Relaxed structures from a DFT study of the Lomer edge dislocation in ZnS (F-43m)

They can include metastable forms and reference structures, such as a clean host or a free molecule. Learned potentials proposed many of the starting structures, and made any amorphous part.

A clean dipole's atoms and cell (140 S and 140 Zn atoms), relaxed in r2SCAN:
280
Lattice="18.9402 -19.1626 -1.9064 18.9412 19.1626 1.905 0 0 7.6228" pbc="T T T"
Zn 19.013 -17.117 -0.008
S 17.222 -15.687 -0.007
S 20.986 -15.74 -0.003
Zn 19.525 -11.652 0.001
Zn 23.309 -11.678 0.001
Zn 15.802 -11.548 0.006
Zn 12.031 -11.41 0
S 21.432 -10.278 0.001
S 25.27 -10.341 0
S 10.1 -10.163 0.002
S 13.958 -10.169 0
S 17.701 -10.228 0.002
Zn 8.188 -6.366 -0.001
Zn 12.012 -6.366 -0.001
Zn 15.761 -6.279 -0.001
Zn 19.437 -6.181 -0.001
Zn 23.238 -6.146 -0.001
Zn 27.112 -6.027 -0.001
Zn 30.97 -6.028 -0.001
S 10.1 -5.108 0
S 6.351 -4.995 0
S 13.849 -4.995 -0.001
S 17.525 -4.81 -0.001
S 21.281 -4.787 -0.001
S 25.104 -4.722 -0.001
S 32.977 -4.722 -0.001
S 29.041 -4.563 -0.001
Zn 8.228 -1.458 0
Zn 11.973 -1.458 0
Zn 5.165 -0.779 0
Zn 15.036 -0.779 0
Zn 1.437 -0.706 0
Zn 18.764 -0.706 0
Zn 22.609 -0.665 0
Zn 35.472 -0.665 -0.001
Zn 26.475 -0.647 -0.001
Zn 31.607 -0.648 -0.001
S 18.681 -18.444 1.905
Zn 17.458 -14.363 1.905
Zn 21.225 -14.396 1.905
S 23.202 -13.062 1.905
S 19.387 -12.995 1.905
S 15.719 -12.854 1.905
Zn 10.1 -8.89 1.904
Zn 13.951 -8.895 1.905
Zn 17.71 -8.915 1.905
Zn 21.441 -8.91 1.906
Zn 25.264 -8.919 1.904
Zn 29.041 -8.92 1.905
S 8.173 -7.638 1.904
S 12.027 -7.638 1.904
S 15.829 -7.571 1.904
S 19.553 -7.517 1.907
S 23.337 -7.529 1.907
S 27.15 -7.459 1.903
Zn 10.1 -3.85 1.904
Zn 6.452 -3.72 1.915
Zn 13.748 -3.72 1.914
Zn 17.312 -3.477 1.902
Zn 21.064 -3.427 1.897
Zn 24.952 -3.335 1.901
Zn 33.13 -3.336 1.9
Zn 29.041 -3.159 1.921
S 4.822 -2.107 1.906
S 15.378 -2.108 1.905
S 19.098 -2.041 1.907
S 22.899 -2.02 1.905
S 35.183 -2.02 1.904
S 26.841 -1.921 1.922
S 31.241 -1.921 1.922
Zn 7.817 1.853 1.933
Zn 12.384 1.853 1.933
Zn 3.891 2.024 1.911
Zn 16.309 2.024 1.911
Zn 20.127 2.045 1.898
Zn 23.872 2.09 1.915
Zn 34.21 2.091 1.915
S 10.1 2.947 1.909
S 5.947 3.316 1.898
S 14.254 3.316 1.898
S 18.155 3.423 1.903
S 21.919 3.476 1.898
S 25.441 3.756 1.881
S 32.642 3.757 1.88
S 29.041 4.026 1.914
Zn 8.21 7.347 1.906
Zn 11.991 7.347 1.906
Zn 15.832 7.484 1.907
Zn 19.616 7.51 1.907
Zn 23.339 7.615 1.912
Zn 27.111 7.752 1.905
S 10.101 8.808 1.906
S 13.871 8.822 1.906
S 17.709 8.884 1.907
S 21.44 8.935 1.908
S 25.183 8.993 1.905
Zn 23.381 12.883 1.905
Zn 15.904 13.016 1.905
Zn 19.704 12.982 1.904
S 17.86 14.376 1.905
S 21.616 14.353 1.905
S 8.333 -2.42 1.989
S 11.868 -2.42 1.989
Zn 27.35 2.512 2.013
Zn 30.733 2.512 2.012
Zn 19.013 -17.117 3.818
S 17.222 -15.687 3.818
S 20.986 -15.74 3.813
Zn 19.524 -11.652 3.809
Zn 23.31 -11.678 3.809
Zn 15.801 -11.547 3.804
Zn 12.03 -11.409 3.811
S 21.432 -10.28 3.809
S 25.271 -10.34 3.81
S 10.1 -10.161 3.809
S 13.958 -10.168 3.811
S 17.7 -10.228 3.808
Zn 8.191 -6.372 3.812
Zn 12.009 -6.372 3.812
Zn 15.771 -6.284 3.811
Zn 19.444 -6.172 3.812
Zn 23.24 -6.139 3.811
Zn 27.106 -6.037 3.811
Zn 30.976 -6.037 3.811
S 10.1 -5.117 3.812
S 6.345 -5.01 3.812
S 13.855 -5.009 3.811
S 17.527 -4.805 3.811
S 21.287 -4.774 3.811
S 25.11 -4.715 3.811
S 32.972 -4.715 3.811
S 29.041 -4.585 3.811
Zn 8.958 -0.901 3.811
Zn 11.242 -0.901 3.811
Zn 5.247 -0.787 3.811
Zn 14.954 -0.787 3.811
Zn 1.525 -0.709 3.811
Zn 18.676 -0.709 3.811
Zn 22.408 -0.691 3.811
Zn 35.674 -0.691 3.81
Zn 26.228 -0.569 3.811
Zn 31.854 -0.569 3.81
S 7.219 0.582 3.811
S 12.981 0.581 3.811
S 3.488 0.688 3.811
S 16.713 0.688 3.811
S 20.46 0.719 3.811
S 24.146 0.762 3.811
S 33.937 0.762 3.81
S 27.528 1.21 3.811
S 30.555 1.21 3.81
Zn 10.1 4.415 3.811
Zn 6.128 4.679 3.811
Zn 14.072 4.679 3.811
Zn 17.916 4.767 3.811
Zn 21.683 4.8 3.811
Zn 25.341 5.022 3.811
Zn 32.741 5.022 3.811
Zn 29.042 5.28 3.811
S 8.187 5.909 3.811
S 12.014 5.908 3.811
S 15.939 6.1 3.811
S 19.754 6.168 3.811
S 23.423 6.308 3.811
S 27.11 6.487 3.811
S 30.973 6.487 3.811
Zn 13.877 10.243 3.811
Zn 21.431 10.247 3.811
Zn 17.7 10.253 3.812
Zn 25.19 10.268 3.81
S 15.805 11.633 3.813
S 19.588 11.645 3.813
S 23.312 11.592 3.81
S 11.991 11.704 3.809
Zn 18.077 15.736 3.803
Zn 21.829 15.686 3.807
S 20.044 17.121 3.813
S 8.332 -2.42 5.634
S 11.868 -2.42 5.634
Zn 27.35 2.512 5.609
Zn 30.733 2.512 5.608
S 18.562 -18.454 5.717
Zn 17.469 -14.351 5.717
Zn 21.234 -14.392 5.716
S 23.204 -13.055 5.716
S 19.397 -12.989 5.717
S 15.739 -12.832 5.717
Zn 10.1 -8.894 5.718
Zn 13.953 -8.896 5.717
Zn 17.708 -8.92 5.717
Zn 21.441 -8.912 5.716
Zn 25.263 -8.92 5.717
Zn 29.041 -8.92 5.716
S 8.173 -7.641 5.719
S 12.027 -7.641 5.719
S 15.83 -7.571 5.718
S 19.551 -7.521 5.715
S 23.336 -7.53 5.715
S 27.15 -7.459 5.718
Zn 10.1 -3.849 5.719
Zn 6.452 -3.72 5.708
Zn 13.748 -3.72 5.708
Zn 17.312 -3.476 5.72
Zn 21.064 -3.426 5.724
Zn 24.952 -3.335 5.721
Zn 33.13 -3.335 5.72
Zn 29.041 -3.159 5.7
S 4.822 -2.107 5.717
S 15.378 -2.107 5.717
S 19.098 -2.041 5.715
S 22.899 -2.02 5.717
S 35.182 -2.02 5.716
S 26.841 -1.921 5.699
S 31.24 -1.921 5.699
Zn 7.816 1.853 5.689
Zn 12.384 1.853 5.689
Zn 3.891 2.024 5.712
Zn 16.309 2.024 5.712
Zn 20.127 2.045 5.724
Zn 23.872 2.09 5.706
Zn 34.21 2.09 5.706
S 10.1 2.947 5.713
S 5.947 3.316 5.724
S 14.254 3.316 5.724
S 18.155 3.422 5.719
S 21.919 3.476 5.723
S 25.44 3.756 5.74
S 32.642 3.757 5.74
S 29.041 4.026 5.707
Zn 8.21 7.347 5.717
Zn 11.991 7.347 5.716
Zn 15.832 7.484 5.715
Zn 19.617 7.51 5.715
Zn 23.341 7.615 5.71
Zn 27.111 7.753 5.716
S 10.1 8.808 5.716
S 13.871 8.822 5.716
S 17.709 8.883 5.715
S 21.442 8.934 5.714
S 25.184 8.994 5.716
Zn 23.371 12.878 5.717
Zn 15.902 13.023 5.717
Zn 19.698 12.991 5.718
S 17.854 14.389 5.717
S 21.614 14.358 5.717
S 7.298 0.579 7.623
S 12.902 0.579 7.623
S 3.44 0.701 7.623
S 16.761 0.701 7.623
S 20.578 0.709 7.622
S 24.446 0.772 7.622
S 33.635 0.772 7.622
S 27.972 1.262 7.622
S 30.11 1.262 7.622
Zn 10.1 4.409 7.623
Zn 6.131 4.692 7.623
Zn 14.07 4.691 7.623
Zn 17.907 4.771 7.622
Zn 21.673 4.812 7.622
Zn 25.323 5.069 7.622
Zn 32.759 5.069 7.622
Zn 29.041 5.254 7.622
S 8.191 5.911 7.623
S 12.01 5.911 7.623
S 15.937 6.108 7.623
S 19.744 6.174 7.622
S 23.403 6.331 7.622
S 27.122 6.489 7.622
S 30.961 6.489 7.622
Zn 13.878 10.242 7.623
Zn 21.434 10.242 7.622
Zn 17.701 10.25 7.622
Zn 25.188 10.266 7.622
S 15.806 11.632 7.621
S 19.59 11.642 7.62
S 23.311 11.591 7.623
S 11.992 11.703 7.624
Zn 18.077 15.737 7.63
Zn 21.83 15.686 7.626
S 20.044 17.122 7.62

A clean dipole's atoms and cell (140 S and 140 Zn atoms), relaxed in r2SCAN:
280
Lattice="19.7115 -19.0277 -1.9827 18.4043 19.0277 1.7734 0 0 7.6228" pbc="T T T"
Zn 27.923 -7.305 -0.158
S 29.89 -5.955 -0.174
Zn 16.004 -2.489 -0.2
Zn 32.326 -2.03 -0.186
Zn 28.213 -1.293 -0.178
S 34.278 -0.676 -0.196
S 30.525 -0.589 -0.179
Zn 19.897 -18.357 -0.078
S 18.042 -16.982 -0.076
Zn 16.463 -12.949 -0.073
Zn 20.289 -12.915 -0.094
Zn 24.088 -12.886 -0.112
S 14.585 -11.601 -0.058
S 18.374 -11.609 -0.092
S 22.197 -11.521 -0.112
S 26.022 -11.516 -0.138
Zn 16.467 -7.707 -0.09
Zn 20.281 -7.567 -0.118
Zn 24.106 -7.307 -0.13
S 14.554 -6.411 -0.079
S 18.312 -6.327 -0.134
S 22.078 -6.088 -0.122
S 25.998 -5.832 -0.145
Zn 19.418 -2.151 -0.119
Zn 23.19 -1.943 -0.126
S 17.43 -0.726 -0.126
S 21.027 -0.577 -0.128
S 24.501 -0.157 -0.109
Zn 12.647 -7.682 -0.034
Zn 8.834 -7.606 0.011
S 10.757 -6.366 0.012
Zn 12.396 -2.572 -0.028
Zn 5.592 -2.033 0.004
S 3.733 -0.66 -0.007
S 7.514 -0.679 -0.001
S 7.08 -6.114 0.071
Zn 9.327 -2.075 0.234
S 11.174 -0.6 0.485
Zn 27.223 0.955 1.057
Zn 13.232 -0.08 1.549
Zn 29.932 -4.526 1.689
S 16.257 -3.745 1.716
S 32.034 -3.357 1.722
S 27.984 -2.996 1.655
Zn 30.817 0.736 1.701
Zn 34.537 0.664 1.708
S 14.562 1.821 1.724
S 32.718 2.076 1.723
S 29.072 2.209 1.738
S 25.661 2.491 1.736
Zn 31.069 6.144 1.736
Zn 18.232 -15.637 1.828
Zn 22.027 -15.622 1.813
S 16.366 -14.275 1.834
S 20.149 -14.261 1.813
S 23.96 -14.247 1.796
Zn 14.59 -10.299 1.846
Zn 18.427 -10.286 1.812
Zn 22.266 -10.158 1.792
Zn 26.047 -10.12 1.768
S 16.5 -9 1.816
S 20.305 -8.901 1.788
S 24.144 -8.71 1.777
S 27.961 -8.718 1.752
Zn 14.46 -5.147 1.83
Zn 18.193 -5.032 1.77
Zn 21.907 -4.73 1.788
Zn 25.858 -4.405 1.758
S 19.865 -3.47 1.786
S 23.704 -3.261 1.782
Zn 16.748 0.556 1.776
Zn 20.458 0.699 1.78
Zn 23.93 0.959 1.822
S 9.795 1.864 1.817
S 18.444 2.098 1.774
S 22.048 2.335 1.792
Zn 12.075 5.88 1.787
Zn 15.94 6.049 1.76
Zn 8.197 6.064 1.829
Zn 19.758 6.235 1.779
Zn 23.512 6.313 1.804
Zn 27.315 6.319 1.755
S 10.166 7.39 1.809
S 13.955 7.362 1.78
S 17.796 7.5 1.773
S 21.616 7.632 1.794
S 25.41 7.613 1.782
S 29.242 7.554 1.754
Zn 15.957 11.537 1.781
Zn 12.091 11.61 1.797
Zn 19.785 11.584 1.777
Zn 23.568 11.597 1.805
S 14.069 12.925 1.789
S 17.888 12.916 1.778
S 21.7 12.948 1.78
Zn 16.421 16.97 1.782
Zn 20.213 16.986 1.774
S 18.35 18.354 1.772
Zn 10.78 -10.198 1.887
S 12.709 -8.957 1.87
Zn 10.68 -5.097 1.919
S 12.574 -3.836 1.873
S 5.358 -3.378 1.912
Zn 3.973 0.687 1.897
Zn 7.804 0.692 1.891
S 5.908 2.047 1.883
S 2.106 2.057 1.892
Zn 7.175 -4.778 1.986
S 9.089 -3.449 2.106
S 14.141 -1.143 3.436
S 29.876 -5.899 3.636
Zn 16.017 -2.479 3.611
Zn 28.64 -2.08 3.642
Zn 36.117 -2.058 3.61
Zn 32.298 -2.013 3.625
S 34.255 -0.676 3.616
S 30.432 -0.595 3.633
Zn 14.203 3.187 3.642
Zn 32.859 3.418 3.622
Zn 29.099 3.544 3.634
S 31.031 4.82 3.633
Zn 19.898 -18.358 3.731
S 18.044 -16.982 3.734
Zn 16.463 -12.949 3.74
Zn 20.288 -12.915 3.717
Zn 24.087 -12.887 3.699
S 14.584 -11.602 3.749
S 18.373 -11.608 3.72
S 22.196 -11.521 3.699
S 26.02 -11.517 3.673
Zn 16.466 -7.71 3.723
Zn 20.279 -7.572 3.693
Zn 24.11 -7.305 3.681
Zn 27.937 -7.287 3.654
S 14.554 -6.414 3.733
S 18.311 -6.33 3.678
S 22.076 -6.093 3.689
S 26.001 -5.822 3.666
Zn 19.461 -2.14 3.693
Zn 23.281 -1.886 3.684
S 17.457 -0.728 3.686
S 21.089 -0.574 3.684
S 24.7 -0.163 3.695
Zn 10.013 3.166 3.725
Zn 18.098 3.424 3.678
Zn 21.798 3.613 3.691
Zn 25.563 3.702 3.682
S 12.106 4.449 3.69
S 8.132 4.683 3.736
S 16.056 4.668 3.662
S 19.871 4.922 3.687
S 23.64 5 3.687
S 27.388 5.059 3.668
Zn 10.146 8.809 3.716
Zn 13.95 8.766 3.689
Zn 17.799 8.851 3.68
Zn 25.362 8.894 3.688
Zn 21.606 8.953 3.694
S 27.287 10.144 3.691
S 12.054 10.221 3.707
S 15.868 10.171 3.686
S 19.692 10.25 3.684
S 23.517 10.278 3.708
Zn 14.209 14.279 3.697
Zn 18.052 14.262 3.685
Zn 21.848 14.286 3.686
S 16.175 15.626 3.687
S 19.981 15.643 3.68
Zn 12.647 -7.683 3.777
Zn 8.834 -7.607 3.825
S 10.756 -6.367 3.825
Zn 12.401 -2.568 3.785
Zn 5.59 -2.033 3.815
S 3.73 -0.661 3.805
S 7.513 -0.68 3.808
Zn 6.136 3.398 3.783
S 7.08 -6.116 3.883
Zn 9.33 -2.07 4.045
S 11.171 -0.58 4.3
Zn 13.239 -0.08 5.357
S 16.257 -3.745 5.524
S 32.034 -3.357 5.53
Zn 34.54 0.664 5.521
S 14.566 1.822 5.534
S 32.723 2.076 5.522
S 29.089 2.219 5.536
Zn 31.068 6.142 5.532
Zn 18.234 -15.638 5.64
Zn 22.027 -15.623 5.624
S 16.366 -14.279 5.646
S 20.15 -14.262 5.624
S 23.96 -14.248 5.608
Zn 18.426 -10.285 5.624
Zn 22.266 -10.158 5.603
Zn 26.046 -10.119 5.577
S 16.497 -9.003 5.629
S 20.304 -8.901 5.602
S 24.143 -8.709 5.587
S 27.961 -8.717 5.556
Zn 14.46 -5.146 5.639
Zn 18.193 -5.031 5.578
Zn 21.907 -4.73 5.591
Zn 29.934 -4.529 5.583
Zn 25.856 -4.407 5.574
S 19.866 -3.469 5.597
S 23.704 -3.26 5.585
S 27.987 -3 5.631
Zn 16.752 0.556 5.579
Zn 20.461 0.7 5.587
Zn 30.825 0.734 5.563
Zn 23.94 0.955 5.575
S 9.792 1.86 5.624
S 18.447 2.099 5.583
S 22.055 2.332 5.589
S 25.666 2.494 5.628
Zn 12.074 5.88 5.598
Zn 15.942 6.047 5.571
Zn 8.195 6.065 5.641
Zn 19.758 6.236 5.594
Zn 23.512 6.313 5.571
Zn 27.315 6.318 5.583
S 10.166 7.389 5.621
S 13.956 7.359 5.591
S 17.795 7.5 5.585
S 21.616 7.633 5.592
S 25.41 7.613 5.592
S 29.242 7.554 5.565
Zn 15.955 11.534 5.592
Zn 12.07 11.637 5.608
Zn 19.784 11.583 5.592
Zn 23.567 11.596 5.616
S 14.068 12.923 5.601
S 17.886 12.915 5.591
S 21.699 12.948 5.592
Zn 20.206 16.987 5.585
S 18.34 18.353 5.584
Zn 14.587 -10.303 5.657
Zn 10.782 -10.197 5.699
S 12.71 -8.957 5.682
Zn 10.679 -5.097 5.73
S 12.573 -3.835 5.682
S 5.358 -3.377 5.723
Zn 3.972 0.686 5.708
Zn 7.798 0.686 5.702
S 5.908 2.047 5.694
S 2.107 2.058 5.703
Zn 7.175 -4.777 5.796
S 9.089 -3.448 5.915
Zn 27.263 0.962 6.224
S 14.137 -1.143 7.248
Zn 32.861 3.406 7.434
S 31.058 4.841 7.446
Zn 10.016 3.162 7.542
Zn 14.203 3.185 7.453
Zn 18.094 3.422 7.489
Zn 21.797 3.596 7.5
Zn 29.155 3.561 7.454
Zn 25.456 3.803 7.496
S 12.107 4.448 7.501
S 8.134 4.68 7.545
S 16.054 4.668 7.474
S 19.868 4.915 7.498
S 27.386 5.04 7.48
S 23.567 5.068 7.499
Zn 10.146 8.81 7.526
Zn 13.951 8.766 7.496
Zn 17.8 8.852 7.491
Zn 21.615 8.938 7.505
Zn 25.357 8.892 7.499
S 27.285 10.141 7.502
S 12.055 10.222 7.508
S 15.869 10.171 7.498
S 19.699 10.242 7.496
S 23.516 10.277 7.519
Zn 14.209 14.279 7.504
Zn 18.052 14.264 7.495
Zn 21.849 14.286 7.496
S 16.175 15.627 7.499
S 19.981 15.643 7.492
Zn 6.136 3.398 7.595

A clean dipole's atoms and cell (140 S and 140 Zn atoms), relaxed in r2SCAN:
280
Lattice="19.5995 -19.1103 -2.0489 18.4567 19.1103 1.8533 0 0 7.6228" pbc="T T T"
Zn 11.954 -2.668 -0.286
Zn 23.686 -12.946 -0.155
S 25.615 -11.561 -0.171
Zn 27.543 -7.356 -0.197
S 29.515 -6.018 -0.233
S 25.609 -5.884 -0.159
Zn 8.902 -2.263 -0.2
Zn 35.735 -2.055 -0.198
Zn 31.897 -2.021 -0.221
S 33.876 -0.678 -0.2
Zn 19.477 -18.439 -0.142
S 17.631 -17.061 -0.134
S 21.413 -17.053 -0.144
Zn 16.095 -13.002 -0.123
Zn 19.902 -12.982 -0.135
S 18.009 -11.654 -0.122
S 14.252 -11.615 -0.099
S 21.803 -11.569 -0.137
Zn 16.122 -7.737 -0.067
Zn 19.877 -7.566 -0.101
Zn 23.704 -7.347 -0.139
S 17.923 -6.294 -0.089
S 21.692 -6.095 -0.085
Zn 15.471 -2.398 -0.073
Zn 18.976 -2.137 -0.078
Zn 22.687 -1.969 -0.054
S 7.241 -0.7 -0.069
S 17.01 -0.723 -0.083
S 20.632 -0.593 -0.069
Zn 8.46 -7.683 -0.015
Zn 12.31 -7.73 -0.049
S 10.389 -6.454 -0.001
S 14.212 -6.448 -0.012
S 6.682 -6.214 0.036
Zn 5.277 -2.06 -0.028
S 13.544 -1.09 -0.03
S 3.435 -0.667 -0.014
S 24.025 -0.157 0.002
S 27.609 -3.042 1.502
Zn 29.529 -4.558 1.612
Zn 25.646 -10.17 1.741
S 27.565 -8.774 1.713
Zn 25.546 -4.406 1.729
S 31.627 -3.359 1.687
Zn 34.156 0.673 1.707
Zn 30.361 0.842 1.675
S 32.355 2.088 1.719
S 28.625 2.229 1.699
Zn 17.832 -15.709 1.77
Zn 21.626 -15.698 1.761
S 15.986 -14.328 1.782
S 19.759 -14.329 1.773
S 23.567 -14.317 1.75
Zn 14.251 -10.339 1.816
Zn 18.076 -10.346 1.794
Zn 21.864 -10.203 1.772
S 12.361 -9.02 1.84
S 16.169 -9.05 1.812
S 19.923 -8.913 1.799
S 23.745 -8.757 1.76
Zn 14.001 -5.065 1.829
Zn 17.745 -4.985 1.818
Zn 21.509 -4.718 1.821
S 12.104 -3.718 1.833
S 15.812 -3.673 1.827
S 19.459 -3.453 1.824
S 23.319 -3.239 1.846
Zn 12.886 0.173 1.841
Zn 16.481 0.56 1.84
Zn 20.166 0.708 1.847
S 14.373 1.907 1.842
S 18.174 2.106 1.845
Zn 11.79 5.948 1.848
Zn 15.648 6.081 1.841
Zn 30.785 6.221 1.768
Zn 27 6.357 1.833
S 9.878 7.434 1.849
S 13.673 7.407 1.839
S 17.485 7.547 1.848
S 25.08 7.644 1.839
S 28.932 7.601 1.798
Zn 11.825 11.648 1.835
Zn 15.669 11.602 1.847
S 13.784 12.991 1.84
Zn 19.945 17.064 1.848
Zn 10.316 -5.121 1.86
Zn 6.843 -4.805 1.893
S 5.034 -3.39 1.89
S 8.749 -3.422 1.893
S 10.585 0.088 1.856
Zn 7.417 0.578 1.879
Zn 3.666 0.676 1.896
S 9.48 1.875 1.863
S 5.623 2.041 1.885
S 21.803 2.292 1.902
S 25.514 2.502 1.94
Zn 7.902 6.121 1.869
Zn 19.433 6.268 1.854
Zn 23.193 6.338 1.89
S 21.287 7.656 1.861
Zn 19.48 11.638 1.856
Zn 23.222 11.595 1.871
S 17.596 12.986 1.851
S 21.394 13.002 1.852
S 18.085 18.435 1.853
Zn 23.839 1.09 2.015
S 29.508 -5.981 3.544
Zn 28.309 -2.115 3.463
Zn 28.791 3.593 3.501
S 25.625 -11.578 3.644
Zn 27.554 -7.34 3.61
S 25.603 -5.882 3.611
Zn 35.735 -2.058 3.611
Zn 31.901 -1.996 3.592
S 33.878 -0.676 3.614
S 30.043 -0.576 3.591
Zn 32.513 3.451 3.61
S 30.726 4.893 3.646
Zn 19.495 -18.44 3.668
S 17.65 -17.059 3.675
S 21.43 -17.054 3.665
Zn 16.089 -13.005 3.695
Zn 19.9 -12.983 3.684
Zn 23.686 -12.95 3.658
S 18.005 -11.656 3.706
S 14.234 -11.632 3.718
S 21.804 -11.571 3.678
Zn 12.306 -7.729 3.731
Zn 16.12 -7.734 3.69
Zn 19.874 -7.567 3.704
Zn 23.7 -7.348 3.658
S 10.385 -6.454 3.718
S 14.208 -6.447 3.669
S 17.921 -6.294 3.72
S 6.679 -6.216 3.747
S 21.688 -6.096 3.712
Zn 15.509 -2.395 3.732
Zn 19.054 -2.124 3.734
S 13.574 -1.093 3.702
Zn 17.792 3.434 3.747
Zn 21.482 3.657 3.742
S 11.834 4.503 3.747
S 27.068 5.108 3.745
Zn 13.676 8.81 3.747
Zn 28.881 8.857 3.71
S 26.959 10.138 3.728
S 11.781 10.248 3.741
Zn 13.918 14.36 3.745
Zn 8.457 -7.684 3.765
Zn 5.281 -2.061 3.807
Zn 22.839 -1.917 3.778
S 3.436 -0.669 3.805
S 7.241 -0.703 3.824
S 17.059 -0.728 3.752
S 20.737 -0.589 3.753
Zn 13.935 3.225 3.765
Zn 5.847 3.404 3.796
Zn 25.211 3.766 3.763
S 7.849 4.705 3.754
S 15.768 4.71 3.755
S 19.545 4.945 3.758
S 23.288 5.06 3.798
Zn 9.864 8.849 3.758
Zn 17.499 8.898 3.757
Zn 25.031 8.899 3.752
Zn 21.268 8.952 3.77
S 15.578 10.229 3.752
S 19.383 10.296 3.76
S 23.17 10.268 3.755
Zn 17.77 14.339 3.755
Zn 21.567 14.348 3.753
S 15.895 15.704 3.754
S 19.71 15.719 3.754
Zn 9.76 3.27 3.875
Zn 11.98 -2.67 3.951
Zn 8.944 -2.228 3.986
S 24.354 -0.237 4.018
S 27.663 -3.2 5.412
Zn 25.642 -10.164 5.543
S 27.563 -8.767 5.516
Zn 29.612 -4.646 5.487
Zn 25.479 -4.533 5.534
S 31.644 -3.369 5.492
Zn 34.188 0.669 5.522
Zn 30.484 0.783 5.513
S 32.403 2.105 5.518
Zn 17.84 -15.714 5.585
Zn 21.632 -15.703 5.571
S 15.994 -14.337 5.597
S 19.766 -14.336 5.585
S 23.569 -14.319 5.565
Zn 14.238 -10.322 5.617
Zn 18.046 -10.314 5.604
Zn 21.86 -10.195 5.582
S 16.139 -9 5.62
S 19.917 -8.905 5.611
S 23.744 -8.745 5.569
Zn 14.243 -5.312 5.64
Zn 17.776 -4.981 5.627
Zn 21.505 -4.75 5.629
S 12.301 -4.149 5.647
S 15.838 -3.679 5.641
S 19.486 -3.453 5.639
S 10.627 -1.292 5.647
Zn 12.782 -0.076 5.641
Zn 16.367 0.574 5.643
Zn 20.088 0.698 5.649
S 14.186 1.824 5.649
S 28.917 2.447 5.558
Zn 30.76 6.193 5.554
S 28.934 7.602 5.622
Zn 23.219 11.595 5.638
Zn 11.81 11.667 5.631
S 13.783 12.991 5.648
S 12.357 -8.978 5.651
Zn 10.326 -5.277 5.67
Zn 6.662 -5 5.703
S 8.592 -3.782 5.694
S 4.996 -3.418 5.702
S 23.334 -3.288 5.664
Zn 3.699 0.689 5.705
Zn 7.608 0.742 5.684
Zn 23.511 1.173 5.733
S 9.618 1.895 5.676
S 5.655 2.044 5.696
S 18.086 2.097 5.65
S 21.619 2.397 5.685
Zn 11.801 5.938 5.661
Zn 7.91 6.085 5.681
Zn 15.663 6.094 5.656
Zn 19.454 6.25 5.679
Zn 23.195 6.339 5.697
Zn 27.009 6.353 5.655
S 9.879 7.419 5.664
S 13.679 7.404 5.654
S 17.505 7.545 5.665
S 25.086 7.64 5.664
S 21.291 7.656 5.682
Zn 15.667 11.602 5.655
Zn 19.479 11.637 5.663
S 17.595 12.986 5.66
S 21.392 13.003 5.655
Zn 19.945 17.063 5.66
S 18.084 18.433 5.664
S 25.335 2.568 5.776
Zn 25.647 -0.617 6.047
Zn 27.173 1.205 6.069
Zn 27.931 -1.361 6.949
S 30.095 -0.555 7.384
Zn 32.524 3.435 7.445
Zn 13.937 3.221 7.541
Zn 9.76 3.273 7.474
S 30.781 4.932 7.481
Zn 28.886 8.88 7.522
S 26.968 10.178 7.539
S 11.777 10.26 7.543
Zn 5.849 3.403 7.594
Zn 17.794 3.428 7.561
Zn 21.498 3.63 7.648
Zn 28.874 3.66 7.593
S 11.837 4.503 7.574
S 7.849 4.705 7.608
S 15.77 4.706 7.552
S 19.555 4.928 7.588
S 23.274 5.067 7.605
S 27.066 5.098 7.553
Zn 13.673 8.817 7.556
Zn 9.865 8.855 7.563
Zn 17.503 8.904 7.567
Zn 25.041 8.924 7.56
Zn 21.293 8.974 7.582
S 15.579 10.233 7.562
S 19.392 10.3 7.572
S 23.191 10.31 7.566
Zn 17.761 14.335 7.567
Zn 21.53 14.336 7.564
Zn 13.93 14.354 7.554
S 15.894 15.706 7.566
S 19.691 15.719 7.566
Zn 25.186 3.786 7.753
